Relaxed structures from a DFT study of anatase TiO2 with 7 Sn for Ti in 8 formula units; one quasi-random cell, stress-free

They can include metastable forms, forms that only their symmetry keeps from distorting, and reference structures, such as a clean host or a free molecule. Many lattices were held, and may come from another functional. Learned potentials proposed many of the starting structures, and made any amorphous part.

A crystal, started in the anatase structure (Sn7TiO16), relaxed in PBEsol with the lattice free:
{"group": "P-42m", "cell": {"a": 5.615, "c": 10.252}, "sites": [["O", "2g", 0, 0, 0.2998], ["O", "2h", 0.5, 0.5, 0.3057], ["O", "4m", 0, 0.5, 0.2039], ["O", "4n", 0.2507, 0.2507, 0.9509], ["O", "4n", 0.258, 0.258, 0.5436], ["Sn", "1c", 0, 0, 0.5], ["Sn", "2e", 0, 0.5, 0], ["Sn", "4n", 0.2521, 0.2521, 0.747], ["Ti", "1b", 0.5, 0.5, 0.5]]}

A crystal, started in the anatase structure (Sn7TiO16), relaxed in r2SCAN+rVV10 with the lattice free:
{"group": "P-42m", "cell": {"a": 5.599, "c": 10.17}, "sites": [["O", "2g", 0, 0, 0.2983], ["O", "2h", 0.5, 0.5, 0.3038], ["O", "4m", 0, 0.5, 0.2051], ["O", "4n", 0.2507, 0.2507, 0.9523], ["O", "4n", 0.2572, 0.2572, 0.5424], ["Sn", "1c", 0, 0, 0.5], ["Sn", "2e", 0, 0.5, 0], ["Sn", "4n", 0.252, 0.252, 0.7471], ["Ti", "1b", 0.5, 0.5, 0.5]]}

A crystal, started in the anatase structure (Sn7TiO16), relaxed in LDA with the lattice free:
{"group": "P-42m", "cell": {"a": 5.564, "c": 10.188}, "sites": [["O", "2g", 0, 0, 0.2996], ["O", "2h", 0.5, 0.5, 0.3057], ["O", "4m", 0, 0.5, 0.204], ["O", "4n", 0.2507, 0.2507, 0.951], ["O", "4n", 0.2579, 0.2579, 0.5434], ["Sn", "1c", 0, 0, 0.5], ["Sn", "2e", 0, 0.5, 0], ["Sn", "4n", 0.252, 0.252, 0.7469], ["Ti", "1b", 0.5, 0.5, 0.5]]}
